Relaxed structures from a DFT study of gaseous W(NH2); name: amidotungsten

They can include metastable forms and fragments. An ion may have rearranged or come apart. Learned potentials proposed many of the starting structures.

The neutral form of W(NH2) (2 H, 1 N and 1 W atoms, quartet), relaxed in ωB97X-D3(BJ):
4
pbc="F F F"
W -0.816 -0.157 -1.476
N 0.09 0.017 0.164
H -0.017 0.81 0.787
H 0.742 -0.67 0.525

The cation of W(NH2) (2 H, 1 N and 1 W atoms, charge +1, quintet), relaxed in ωB97X-D3(BJ):
4
pbc="F F F"
W -0.816 -0.155 -1.462
N 0.085 0.016 0.154
H 0.014 0.824 0.77
H 0.717 -0.685 0.537

The anion of W(NH2) (2 H, 1 N and 1 W atoms, charge -1, quintet), relaxed in ωB97X-D3(BJ):
4
pbc="F F F"
W -0.856 -0.21 -1.527
N 0.259 0.119 0.118
H -0.086 0.767 0.82
H 0.683 -0.676 0.589
